Relaxed structures from a DFT study of the hcp Ru(0001) / 6 atomic planes of rock-salt TiN(001) / hcp Ru(0001) junction

They can include metastable forms and reference structures, such as a clean host or a free molecule. Learned potentials proposed many of the starting structures, and made any amorphous part.

The stack (N66Ru150Ti66), relaxed in r2SCAN under constraints:
282
Lattice="9.6549 0 0 2.9465 10.3986 0 0 0 46" pbc="T T F"
Ru 6.293 0.506 6.5
Ru 8.891 1.155 6.5
Ru 1.834 1.805 6.5
Ru 4.432 2.455 6.5
Ru 7.03 3.105 6.5
Ru 9.628 3.755 6.5
Ru 2.571 4.405 6.5
Ru 5.169 5.055 6.5
Ru 7.767 5.705 6.5
Ru 10.364 6.355 6.5
Ru 3.307 7.005 6.5
Ru 5.905 7.655 6.5
Ru 8.503 8.305 6.5
Ru 11.101 8.954 6.5
Ru 4.044 9.604 6.5
Ru 6.642 10.254 6.5
Ru 2.207 0.292 8.636
Ru 4.805 0.942 8.636
Ru 7.403 1.592 8.636
Ru 10.001 2.242 8.636
Ru 2.944 2.892 8.636
Ru 5.542 3.542 8.636
Ru 8.139 4.192 8.636
Ru 10.737 4.842 8.636
Ru 3.68 5.492 8.636
Ru 6.278 6.142 8.636
Ru 8.876 6.792 8.636
Ru 11.474 7.442 8.636
Ru 4.417 8.091 8.636
Ru 7.015 8.741 8.636
Ru 9.613 9.391 8.636
Ru 12.211 10.041 8.636
Ru 1.812 1.812 10.716
Ru 4.418 2.466 10.707
Ru 7.037 3.109 10.718
Ru 9.64 3.755 10.731
Ru 2.586 4.394 10.714
Ru 5.184 5.047 10.732
Ru 7.768 5.707 10.738
Ru 6.274 0.486 10.763
Ru 8.87 1.155 10.751
Ru 10.365 6.361 10.759
Ru 3.318 7.012 10.8
Ru 5.905 7.666 10.824
Ru 8.498 8.315 10.805
Ru 11.098 8.955 10.805
Ru 4.052 9.586 10.794
Ru 6.635 10.234 10.78
Ru 4.775 0.99 12.824
Ru 7.314 1.6 12.829
Ru 10.791 4.863 12.831
Ru 3.703 5.382 12.83
Ru 2.195 0.319 12.856
Ru 9.926 2.245 12.855
Ru 2.88 2.894 12.868
Ru 5.57 3.575 12.877
Ru 8.178 4.251 12.864
Ru 6.298 6.041 12.87
Ru 8.892 6.69 12.883
Ru 11.46 7.381 12.904
Ru 12.252 10.078 12.887
Ru 9.649 9.421 13.012
Ru 4.401 8.075 13.059
Ru 7.036 8.767 13.144
Ru 8.323 1.244 15
Ru 1.453 2.143 15.018
Ru 4.211 3.107 15.013
Ru 6.955 4.094 15.041
Ru 9.698 5.072 15.033
Ru 3.139 6.346 15
Ru 6 7.146 15.039
Ru 8.846 7.97 15.036
Ru 11.646 8.857 15.016
Ru 5.086 0.133 15.06
Ru 5.308 9.719 15.077
Ti 6.101 2.204 16.844
Ti 8.989 3.152 16.823
Ti 2.221 4.115 16.796
Ti 0.312 0.316 16.896
Ti 3.213 1.271 16.901
Ti 5.1 5.049 16.853
Ti 7.979 5.982 16.894
Ti 10.886 6.926 16.876
Ti 4.154 7.915 16.891
Ti 7.071 8.824 16.943
Ti 9.979 9.789 16.876
N 8.013 1.264 17.013
N 1.268 2.219 17.024
N 4.153 3.165 17.023
N 7.041 4.096 17.043
N 9.946 5.049 17.027
N 3.174 6.006 17.002
N 6.077 6.936 17.043
N 8.983 7.877 17.047
N 11.891 8.843 17.032
N 5.116 0.326 17.062
N 5.153 9.787 17.075
N 0.276 0.328 19.029
N 3.18 1.276 19.039
Ti 1.248 2.235 19.049
N 6.079 2.215 19.023
Ti 4.15 3.173 19.045
N 8.978 3.159 19.021
N 2.222 4.11 19.008
Ti 7.055 4.094 19.049
Ti 9.952 5.041 19.042
N 5.115 5.051 19.02
Ti 3.178 5.995 19.037
N 8.016 5.992 19.033
N 10.919 6.939 19.025
N 4.164 7.886 19.042
N 9.977 9.778 19.04
Ti 5.116 0.331 19.066
Ti 8.008 1.274 19.052
Ti 6.077 6.934 19.07
Ti 8.997 7.885 19.075
N 7.072 8.83 19.064
Ti 11.891 8.831 19.06
Ti 5.146 9.781 19.076
N 8.001 1.272 21.137
N 1.248 2.219 21.136
N 4.149 3.162 21.137
N 7.047 4.105 21.141
N 9.949 5.051 21.138
N 3.194 5.996 21.137
N 8.998 7.885 21.149
N 11.897 8.831 21.143
Ti 0.271 0.327 21.181
N 5.102 0.326 21.15
Ti 3.175 1.276 21.186
Ti 6.078 2.218 21.191
Ti 8.978 3.163 21.192
Ti 2.223 4.11 21.189
Ti 5.118 5.049 21.187
Ti 8.021 5.992 21.186
N 6.094 6.94 21.15
Ti 10.926 6.936 21.187
Ti 4.167 7.882 21.193
Ti 7.069 8.833 21.194
N 5.144 9.778 21.153
Ti 9.972 9.779 21.196
Ti 5.1 0.323 23.242
Ti 8 1.27 23.227
Ti 1.249 2.216 23.229
Ti 4.15 3.167 23.23
Ti 7.046 4.113 23.235
Ti 9.952 5.056 23.237
Ti 3.2 5.999 23.236
Ti 6.094 6.938 23.234
Ti 8.994 7.885 23.23
Ti 11.895 8.83 23.232
Ti 5.143 9.772 23.237
N 0.269 0.324 23.272
N 3.174 1.271 23.269
N 6.075 2.217 23.279
N 8.975 3.163 23.274
N 2.223 4.109 23.273
N 5.123 5.053 23.285
N 8.023 5.998 23.285
N 10.925 6.943 23.282
N 4.168 7.886 23.286
N 7.069 8.83 23.287
N 9.971 9.776 23.285
Ti 3.171 1.267 25.346
Ti 8.976 3.164 25.348
Ti 0.255 0.319 25.356
N 5.095 0.322 25.393
N 7.995 1.27 25.382
N 1.246 2.218 25.358
Ti 6.081 2.217 25.363
N 4.154 3.162 25.38
Ti 2.24 4.114 25.353
N 7.053 4.11 25.398
Ti 5.139 5.054 25.386
N 9.957 5.057 25.39
N 3.202 5.997 25.403
Ti 8.02 6.008 25.381
N 6.095 6.938 25.414
Ti 10.917 6.955 25.374
Ti 4.167 7.875 25.378
N 8.994 7.89 25.402
Ti 7.069 8.813 25.373
N 11.893 8.833 25.4
N 5.137 9.772 25.383
Ti 9.964 9.775 25.37
N 3.165 1.261 27.347
N 0.255 0.324 27.36
N 6.082 2.205 27.39
N 8.989 3.172 27.376
N 2.24 4.112 27.38
N 5.143 5.042 27.42
N 8.026 6 27.396
N 10.931 6.953 27.38
N 4.164 7.883 27.4
N 7.049 8.829 27.398
N 9.959 9.785 27.409
Ti 5.059 0.334 27.526
Ti 7.994 1.26 27.547
Ti 1.247 2.225 27.48
Ti 4.163 3.134 27.532
Ti 7.087 4.123 27.547
Ti 9.993 5.067 27.53
Ti 5.103 9.778 27.52
Ti 3.217 5.999 27.571
Ti 6.096 6.933 27.628
Ti 8.983 7.898 27.6
Ti 11.871 8.845 27.578
Ru 3.01 1.328 29.346
Ru 0.286 0.516 29.363
Ru 6.326 2.19 29.408
Ru 9.126 3.076 29.387
Ru 2.317 3.9 29.384
Ru 5.181 4.703 29.423
Ru 8.274 5.979 29.39
Ru 11.015 6.958 29.383
Ru 4.104 7.945 29.411
Ru 6.863 8.907 29.405
Ru 9.65 9.805 29.423
Ru 1.28 2.277 31.28
Ru 8.321 1.622 31.41
Ru 3.915 2.969 31.366
Ru 5.718 0.965 31.536
Ru 6.51 3.662 31.521
Ru 9.078 4.353 31.541
Ru 2.746 7.469 31.548
Ru 3.173 0.326 31.567
Ru 2.017 5.002 31.555
Ru 4.612 5.661 31.595
Ru 7.179 6.179 31.593
Ru 9.793 6.792 31.561
Ru 5.436 8.15 31.556
Ru 8.044 8.798 31.568
Ru 10.656 9.443 31.595
Ru 3.54 10.054 31.599
Ru 1.68 0.809 33.644
Ru 4.263 1.457 33.63
Ru 6.872 2.088 33.62
Ru 9.472 2.729 33.619
Ru 2.41 3.377 33.601
Ru 4.997 4.032 33.625
Ru 8.749 0.16 33.661
Ru 7.605 4.683 33.666
Ru 10.202 5.337 33.687
Ru 3.13 5.997 33.694
Ru 5.729 6.65 33.71
Ru 8.33 7.289 33.693
Ru 10.934 7.935 33.706
Ru 3.898 8.578 33.717
Ru 6.504 9.232 33.707
Ru 9.1 9.889 33.673
Ru 3.162 0.353 35.789
Ru 5.759 1.003 35.789
Ru 8.357 1.652 35.789
Ru 1.3 2.302 35.789
Ru 3.898 2.952 35.789
Ru 6.496 3.602 35.789
Ru 9.094 4.252 35.789
Ru 2.037 4.902 35.789
Ru 4.635 5.552 35.789
Ru 7.233 6.202 35.789
Ru 9.831 6.852 35.789
Ru 2.774 7.502 35.789
Ru 5.371 8.152 35.789
Ru 7.969 8.802 35.789
Ru 10.567 9.451 35.789
Ru 3.51 10.101 35.789
Ru 8.73 0.14 37.925
Ru 1.673 0.789 37.925
Ru 4.271 1.439 37.925
Ru 6.869 2.089 37.925
Ru 9.467 2.739 37.925
Ru 2.41 3.389 37.925
Ru 5.008 4.039 37.925
Ru 7.606 4.689 37.925
Ru 10.204 5.339 37.925
Ru 3.146 5.989 37.925
Ru 5.744 6.639 37.925
Ru 8.342 7.289 37.925
Ru 10.94 7.939 37.925
Ru 3.883 8.588 37.925
Ru 6.481 9.238 37.925
Ru 9.079 9.888 37.925

The stack (N66Ru151Ti66), relaxed in r2SCAN under constraints:
283
Lattice="9.6549 0 0 2.9465 10.3986 0 0 0 46" pbc="T T F"
Ru 6.293 0.506 6.5
Ru 8.891 1.155 6.5
Ru 1.834 1.805 6.5
Ru 4.432 2.455 6.5
Ru 7.03 3.105 6.5
Ru 9.628 3.755 6.5
Ru 2.571 4.405 6.5
Ru 5.169 5.055 6.5
Ru 7.767 5.705 6.5
Ru 10.364 6.355 6.5
Ru 3.307 7.005 6.5
Ru 5.905 7.655 6.5
Ru 8.503 8.305 6.5
Ru 11.101 8.954 6.5
Ru 4.044 9.604 6.5
Ru 6.642 10.254 6.5
Ru 2.207 0.292 8.636
Ru 4.805 0.942 8.636
Ru 7.403 1.592 8.636
Ru 10.001 2.242 8.636
Ru 2.944 2.892 8.636
Ru 5.542 3.542 8.636
Ru 8.139 4.192 8.636
Ru 10.737 4.842 8.636
Ru 3.68 5.492 8.636
Ru 6.278 6.142 8.636
Ru 8.876 6.792 8.636
Ru 11.474 7.442 8.636
Ru 4.417 8.091 8.636
Ru 7.015 8.741 8.636
Ru 9.613 9.391 8.636
Ru 12.211 10.041 8.636
Ru 6.292 0.5 10.725
Ru 8.879 1.175 10.725
Ru 1.833 1.846 10.707
Ru 4.026 9.564 10.711
Ru 6.656 10.222 10.678
Ru 4.433 2.467 10.757
Ru 7.035 3.111 10.786
Ru 9.631 3.758 10.751
Ru 2.572 4.392 10.81
Ru 5.167 5.046 10.79
Ru 7.756 5.71 10.802
Ru 10.362 6.372 10.805
Ru 3.288 7.019 10.808
Ru 5.894 7.654 10.775
Ru 8.502 8.302 10.775
Ru 11.09 8.94 10.752
Ru 2.184 0.297 12.646
Ru 4.773 0.943 12.785
Ru 12.28 10.107 12.802
Ru 7.321 1.587 12.897
Ru 9.971 2.236 12.95
Ru 8.151 4.166 12.939
Ru 10.731 4.795 12.924
Ru 3.675 5.454 12.934
Ru 6.259 6.096 12.92
Ru 8.833 6.787 12.936
Ru 7.061 8.755 12.917
Ru 9.689 9.471 12.895
Ru 2.931 2.941 13.006
Ru 11.452 7.462 13.018
Ru 4.411 8.115 12.977
Ru 5.56 3.533 13.069
Ru 6.334 10.313 14.82
Ru 1.085 0.662 14.863
Ru 6.059 7.662 15.047
Ru 5.516 1.459 15.071
Ru 8.296 2.25 15.102
Ru 1.299 3.307 15.096
Ru 4.145 4.067 15.114
Ru 6.96 4.912 15.097
Ru 10.074 6.082 15.067
Ru 3.214 6.909 15.072
Ru 8.753 8.679 15.066
Ru 11.508 9.489 15.057
Ti 3.181 2.183 16.832
Ti 4.188 8.787 16.813
N 2.215 0.284 16.88
Ti 7.038 0.283 16.912
Ti 8.04 6.855 16.95
Ti 6.108 3.152 16.974
Ti 8.988 4.103 16.957
Ti 2.241 5.025 16.993
Ti 5.131 5.941 16.989
Ti 10.919 7.814 16.969
Ti 7.127 9.689 17.038
N 5.141 1.24 17.086
Ti 9.896 1.266 17.051
N 8.021 2.183 17.114
N 1.277 3.137 17.114
N 4.163 4.062 17.12
N 7.07 5.011 17.115
N 9.959 5.953 17.095
N 3.211 6.904 17.094
N 6.093 7.825 17.082
N 9.002 8.775 17.091
N 11.884 9.719 17.074
Ti 2.216 0.279 19.101
N 7.039 0.28 19.099
Ti 5.11 1.238 19.114
N 9.942 1.224 19.118
N 3.183 2.163 19.07
Ti 8 2.172 19.138
Ti 1.283 3.121 19.136
N 6.089 3.122 19.116
Ti 4.158 4.044 19.138
N 8.991 4.068 19.109
N 2.237 5.013 19.11
N 5.134 5.953 19.108
Ti 3.215 6.922 19.136
N 8.036 6.897 19.101
Ti 6.088 7.843 19.131
N 10.937 7.841 19.107
N 4.189 8.8 19.059
Ti 9.022 8.792 19.132
N 7.083 9.736 19.109
Ti 11.914 9.72 19.117
Ti 7.066 5.01 19.152
Ti 9.96 5.955 19.151
N 2.212 0.282 21.189
N 5.114 1.228 21.206
Ti 9.946 1.226 21.246
N 8.014 2.172 21.218
N 1.263 3.118 21.214
N 4.161 4.063 21.218
N 7.062 5.009 21.221
N 9.963 5.955 21.218
N 3.211 6.901 21.212
N 6.107 7.845 21.207
N 9.011 8.79 21.213
Ti 7.078 9.737 21.236
N 11.912 9.735 21.203
Ti 7.039 0.282 21.264
Ti 3.188 2.169 21.261
Ti 6.086 3.118 21.264
Ti 8.989 4.063 21.263
Ti 2.236 5.009 21.254
Ti 5.136 5.956 21.254
Ti 8.035 6.902 21.261
Ti 10.939 7.846 21.257
Ti 4.184 8.796 21.252
Ti 2.212 0.282 23.294
N 7.04 0.282 23.348
Ti 5.114 1.23 23.299
N 9.941 1.229 23.34
N 3.19 2.175 23.341
Ti 8.013 2.179 23.308
Ti 1.264 3.123 23.304
Ti 4.167 4.067 23.304
Ti 7.061 5.009 23.302
Ti 9.96 5.956 23.297
Ti 3.206 6.898 23.296
Ti 6.108 7.84 23.295
N 4.181 8.789 23.338
Ti 9.011 8.786 23.306
N 7.085 9.735 23.333
Ti 11.912 9.734 23.294
N 6.089 3.119 23.357
N 8.989 4.066 23.355
N 2.236 5.011 23.351
N 5.134 5.955 23.354
N 8.034 6.899 23.353
N 10.936 7.845 23.353
N 2.212 0.284 25.422
Ti 7.047 0.283 25.426
N 5.119 1.227 25.448
Ti 9.94 1.229 25.42
Ti 3.205 2.179 25.416
Ti 8.987 4.075 25.445
Ti 2.229 5.026 25.443
Ti 8.034 6.882 25.44
N 6.104 7.84 25.449
Ti 10.93 7.84 25.444
Ti 4.167 8.783 25.422
Ti 7.085 9.732 25.419
N 11.908 9.736 25.45
N 8.019 2.176 25.465
N 1.267 3.123 25.456
Ti 6.104 3.121 25.451
N 4.168 4.065 25.47
N 7.061 5.006 25.482
Ti 5.134 5.943 25.45
N 9.96 5.957 25.47
N 3.204 6.901 25.467
N 9.007 8.787 25.46
N 9.955 1.239 27.443
N 3.205 2.179 27.445
N 2.241 5.021 27.448
N 4.168 8.79 27.428
N 7.076 9.727 27.417
Ti 2.213 0.292 27.546
N 7.046 0.272 27.458
N 6.109 3.109 27.488
N 8.991 4.066 27.462
N 5.129 5.951 27.465
N 8.015 6.896 27.463
N 10.925 7.851 27.48
Ti 5.13 1.202 27.597
Ti 8.048 2.189 27.61
Ti 1.304 3.133 27.591
Ti 4.185 4.063 27.63
Ti 3.184 6.912 27.649
Ti 6.07 7.845 27.594
Ti 8.97 8.8 27.596
Ti 11.905 9.727 27.616
Ti 7.065 4.998 27.691
Ti 9.948 5.961 27.669
Ru 2.332 5.008 29.447
Ru 4.192 8.992 29.432
Ru 6.926 9.808 29.415
Ru 7.299 0.268 29.475
Ru 0.438 1.158 29.453
Ru 3.28 1.98 29.451
Ru 6.136 2.775 29.491
Ru 9.239 4.034 29.457
Ru 5.074 5.996 29.474
Ru 7.832 6.963 29.471
Ru 10.609 7.875 29.493
Ru 2.239 0.376 31.349
Ru 4.871 1.07 31.436
Ru 12.228 10.121 31.482
Ru 7.473 1.761 31.584
Ru 10.04 2.453 31.605
Ru 2.978 3.106 31.615
Ru 10.752 4.896 31.621
Ru 3.705 5.57 31.612
Ru 6.394 6.252 31.623
Ru 9.002 6.901 31.642
Ru 7.08 8.824 31.639
Ru 9.624 9.466 31.605
Ru 5.575 3.764 31.654
Ru 8.143 4.29 31.656
Ru 11.618 7.547 31.665
Ru 4.502 8.155 31.673
Ru 7.833 0.191 33.686
Ru 0.779 0.831 33.688
Ru 3.371 1.479 33.667
Ru 5.958 2.134 33.689
Ru 8.566 2.785 33.73
Ru 10.062 7.992 33.743
Ru 3.002 8.66 33.731
Ru 5.589 9.31 33.714
Ru 8.171 9.958 33.699
Ru 1.509 3.44 33.75
Ru 4.092 4.099 33.756
Ru 6.69 4.751 33.775
Ru 9.291 5.391 33.76
Ru 2.238 6.036 33.773
Ru 4.857 6.68 33.787
Ru 7.464 7.334 33.778
Ru 2.261 0.405 35.856
Ru 4.859 1.054 35.856
Ru 7.457 1.704 35.856
Ru 10.055 2.354 35.856
Ru 2.998 3.004 35.856
Ru 5.596 3.654 35.856
Ru 8.194 4.304 35.856
Ru 10.791 4.954 35.856
Ru 3.734 5.604 35.856
Ru 6.332 6.254 35.856
Ru 8.93 6.904 35.856
Ru 11.528 7.554 35.856
Ru 4.471 8.203 35.856
Ru 7.069 8.853 35.856
Ru 9.667 9.503 35.856
Ru 12.265 10.153 35.856
Ru 7.83 0.191 37.992
Ru 0.773 0.841 37.992
Ru 3.371 1.491 37.992
Ru 5.969 2.141 37.992
Ru 8.566 2.791 37.992
Ru 1.509 3.441 37.992
Ru 4.107 4.091 37.992
Ru 6.705 4.741 37.992
Ru 9.303 5.391 37.992
Ru 2.246 6.041 37.992
Ru 4.844 6.691 37.992
Ru 7.442 7.34 37.992
Ru 10.04 7.99 37.992
Ru 2.983 8.64 37.992
Ru 5.581 9.29 37.992
Ru 8.178 9.94 37.992

The stack (N66Ru151Ti66), relaxed in r2SCAN under constraints:
283
Lattice="9.6549 0 0 2.9465 10.3986 0 0 0 46" pbc="T T F"
Ru 6.293 0.506 6.5
Ru 8.891 1.155 6.5
Ru 1.834 1.805 6.5
Ru 4.432 2.455 6.5
Ru 7.03 3.105 6.5
Ru 9.628 3.755 6.5
Ru 2.571 4.405 6.5
Ru 5.169 5.055 6.5
Ru 7.767 5.705 6.5
Ru 10.364 6.355 6.5
Ru 3.307 7.005 6.5
Ru 5.905 7.655 6.5
Ru 8.503 8.305 6.5
Ru 11.101 8.954 6.5
Ru 4.044 9.604 6.5
Ru 6.642 10.254 6.5
Ru 2.207 0.292 8.636
Ru 4.805 0.942 8.636
Ru 7.403 1.592 8.636
Ru 10.001 2.242 8.636
Ru 2.944 2.892 8.636
Ru 5.542 3.542 8.636
Ru 8.139 4.192 8.636
Ru 10.737 4.842 8.636
Ru 3.68 5.492 8.636
Ru 6.278 6.142 8.636
Ru 8.876 6.792 8.636
Ru 11.474 7.442 8.636
Ru 4.417 8.091 8.636
Ru 7.015 8.741 8.636
Ru 9.613 9.391 8.636
Ru 12.211 10.041 8.636
Ru 8.869 1.154 10.749
Ru 1.812 1.812 10.714
Ru 4.419 2.466 10.705
Ru 7.037 3.109 10.718
Ru 9.64 3.755 10.731
Ru 2.586 4.395 10.716
Ru 5.184 5.047 10.735
Ru 7.767 5.707 10.741
Ru 6.274 0.486 10.761
Ru 10.365 6.361 10.762
Ru 3.317 7.012 10.803
Ru 5.905 7.667 10.824
Ru 8.497 8.315 10.804
Ru 11.098 8.954 10.806
Ru 4.052 9.586 10.793
Ru 6.634 10.235 10.778
Ru 4.774 0.991 12.818
Ru 7.313 1.599 12.827
Ru 10.787 4.856 12.833
Ru 3.702 5.381 12.837
Ru 2.195 0.322 12.852
Ru 9.929 2.245 12.85
Ru 2.883 2.894 12.868
Ru 5.57 3.576 12.879
Ru 8.179 4.25 12.869
Ru 6.298 6.041 12.874
Ru 8.891 6.692 12.886
Ru 11.458 7.384 12.908
Ru 12.253 10.079 12.885
Ru 9.65 9.423 13.008
Ru 4.405 8.077 13.056
Ru 7.037 8.77 13.142
Ru 8.326 1.269 14.998
Ru 1.447 2.179 15.021
Ru 4.204 3.144 15.017
Ru 6.947 4.131 15.042
Ru 9.694 5.107 15.033
Ru 3.144 6.368 15.001
Ru 5.998 7.163 15.04
Ru 8.842 7.986 15.036
Ru 11.639 8.876 15.016
Ru 5.088 0.153 15.058
Ru 5.3 9.735 15.076
Ti 6.097 2.231 16.841
Ti 8.985 3.182 16.822
Ti 2.217 4.144 16.801
Ti 0.31 0.344 16.894
Ti 3.21 1.298 16.899
Ti 5.096 5.076 16.859
Ti 7.978 6.009 16.898
Ti 10.885 6.953 16.878
Ti 4.151 7.943 16.893
Ti 7.068 8.851 16.941
Ti 9.977 9.816 16.875
N 8.01 1.292 17.011
N 1.265 2.247 17.027
N 4.15 3.191 17.027
N 7.038 4.123 17.042
N 9.944 5.076 17.028
N 3.171 6.034 17.003
N 6.075 6.963 17.043
N 8.98 7.904 17.047
N 11.889 8.871 17.032
N 5.112 0.353 17.06
N 5.151 9.815 17.076
N 0.273 0.356 19.03
N 3.177 1.304 19.045
N 6.076 2.242 19.023
Ti 1.244 2.262 19.046
Ti 4.145 3.199 19.047
N 8.976 3.186 19.021
N 2.219 4.137 19.011
Ti 7.051 4.119 19.049
N 5.112 5.078 19.022
Ti 9.95 5.067 19.046
Ti 3.177 6.023 19.036
N 8.013 6.019 19.033
N 10.917 6.966 19.025
N 4.161 7.914 19.043
N 9.974 9.806 19.038
Ti 5.114 0.36 19.062
Ti 8.006 1.302 19.053
Ti 6.075 6.962 19.067
Ti 8.992 7.913 19.073
N 7.069 8.858 19.063
Ti 11.888 8.858 19.058
Ti 5.144 9.809 19.078
N 7.999 1.3 21.138
N 1.245 2.245 21.142
N 4.145 3.189 21.14
N 7.045 4.13 21.14
N 9.947 5.075 21.137
N 3.191 6.021 21.135
N 6.09 6.968 21.147
N 8.995 7.914 21.145
N 11.896 8.862 21.14
Ti 0.27 0.358 21.185
N 5.099 0.354 21.152
Ti 3.172 1.304 21.197
Ti 6.073 2.245 21.192
Ti 8.974 3.188 21.191
Ti 2.218 4.132 21.194
Ti 5.114 5.075 21.189
Ti 8.017 6.018 21.185
Ti 10.922 6.964 21.185
Ti 4.164 7.912 21.192
Ti 7.068 8.862 21.193
N 5.141 9.808 21.154
Ti 9.972 9.808 21.191
Ti 8.001 1.3 23.225
Ti 1.251 2.241 23.247
Ti 4.143 3.183 23.232
Ti 7.041 4.132 23.233
Ti 9.945 5.076 23.23
Ti 3.192 6.021 23.237
Ti 6.092 6.968 23.237
Ti 8.995 7.915 23.229
Ti 11.899 8.863 23.228
Ti 5.143 9.814 23.235
N 0.269 0.353 23.284
Ti 5.092 0.358 23.25
N 3.171 1.3 23.3
N 6.071 2.245 23.285
N 8.973 3.188 23.276
N 2.221 4.132 23.28
N 5.116 5.075 23.277
N 8.02 6.022 23.274
N 10.922 6.97 23.271
N 4.168 7.916 23.275
N 7.065 8.862 23.28
N 9.97 9.807 23.275
Ti 8.023 6.023 25.343
Ti 10.915 6.968 25.341
Ti 9.986 9.809 25.35
Ti 0.273 0.343 25.38
N 5.094 0.357 25.374
Ti 3.165 1.301 25.387
N 7.998 1.3 25.392
N 1.246 2.243 25.379
Ti 6.067 2.259 25.375
N 4.14 3.179 25.428
Ti 8.96 3.187 25.354
Ti 2.242 4.137 25.358
N 7.047 4.138 25.383
Ti 5.116 5.057 25.356
N 9.948 5.082 25.388
N 3.194 6.025 25.382
N 6.092 6.965 25.381
Ti 4.168 7.935 25.352
N 8.993 7.91 25.383
Ti 7.047 8.857 25.354
N 11.895 8.857 25.376
N 5.145 9.816 25.422
N 0.24 0.34 27.404
Ti 5.141 0.313 27.439
N 6.1 2.26 27.416
N 8.981 3.204 27.399
N 2.236 4.153 27.407
N 5.117 5.075 27.396
N 8.025 6.026 27.396
N 10.914 6.968 27.376
N 4.166 7.917 27.371
N 7.052 8.842 27.378
N 9.962 9.795 27.377
Ti 1.201 2.292 27.454
Ti 7.065 4.164 27.52
Ti 9.944 5.123 27.54
Ti 3.198 6.038 27.501
Ti 6.087 6.955 27.498
Ti 8.996 7.877 27.535
Ti 11.874 8.827 27.517
N 3.167 1.296 27.609
Ti 7.998 1.298 27.579
Ti 4.139 3.191 27.679
Ti 5.148 9.796 27.659
Ru 9.523 0.123 29.419
Ru 6.476 2.491 29.434
Ru 9.231 3.301 29.426
Ru 2.27 4.319 29.442
Ru 5.116 5.07 29.418
Ru 7.911 5.897 29.423
Ru 11.024 7.066 29.393
Ru 4.185 7.912 29.378
Ru 7.03 8.672 29.396
Ru 9.689 9.729 29.391
Ru 4.298 0.917 29.628
Ru 1.997 1.668 29.669
Ru 2.771 8.446 31.424
Ru 3.919 3.864 31.514
Ru 6.533 4.518 31.474
Ru 5.399 9.038 31.486
Ru 8.014 9.744 31.542
Ru 8.295 2.508 31.596
Ru 1.27 3.224 31.574
Ru 9.152 5.192 31.555
Ru 2.072 5.883 31.572
Ru 4.656 6.525 31.557
Ru 7.254 7.184 31.567
Ru 9.834 7.813 31.553
Ru 10.664 10.392 31.595
Ru 0.611 0.638 31.706
Ru 5.705 1.872 31.69
Ru 3.199 1.284 31.846
Ru 6.895 3.04 33.739
Ru 9.484 3.677 33.716
Ru 2.436 4.325 33.717
Ru 5.042 4.96 33.684
Ru 7.623 5.607 33.687
Ru 10.229 6.269 33.69
Ru 3.164 6.934 33.702
Ru 5.758 7.587 33.683
Ru 8.354 8.221 33.741
Ru 10.95 8.868 33.706
Ru 3.897 9.513 33.735
Ru 6.159 0.406 33.767
Ru 8.747 1.081 33.767
Ru 1.674 1.757 33.813
Ru 4.304 2.416 33.781
Ru 6.498 10.133 33.785
Ru 0.579 0.638 35.856
Ru 3.177 1.288 35.856
Ru 5.775 1.938 35.856
Ru 8.372 2.588 35.856
Ru 1.315 3.238 35.856
Ru 3.913 3.888 35.856
Ru 6.511 4.538 35.856
Ru 9.109 5.188 35.856
Ru 2.052 5.838 35.856
Ru 4.65 6.487 35.856
Ru 7.248 7.137 35.856
Ru 9.846 7.787 35.856
Ru 2.789 8.437 35.856
Ru 5.386 9.087 35.856
Ru 7.984 9.737 35.856
Ru 10.582 10.387 35.856
Ru 6.147 0.425 37.992
Ru 8.745 1.075 37.992
Ru 1.688 1.725 37.992
Ru 4.286 2.375 37.992
Ru 6.884 3.025 37.992
Ru 9.482 3.675 37.992
Ru 2.425 4.325 37.992
Ru 5.023 4.974 37.992
Ru 7.621 5.624 37.992
Ru 10.219 6.274 37.992
Ru 3.162 6.924 37.992
Ru 5.759 7.574 37.992
Ru 8.357 8.224 37.992
Ru 10.955 8.874 37.992
Ru 3.898 9.524 37.992
Ru 6.496 10.174 37.992
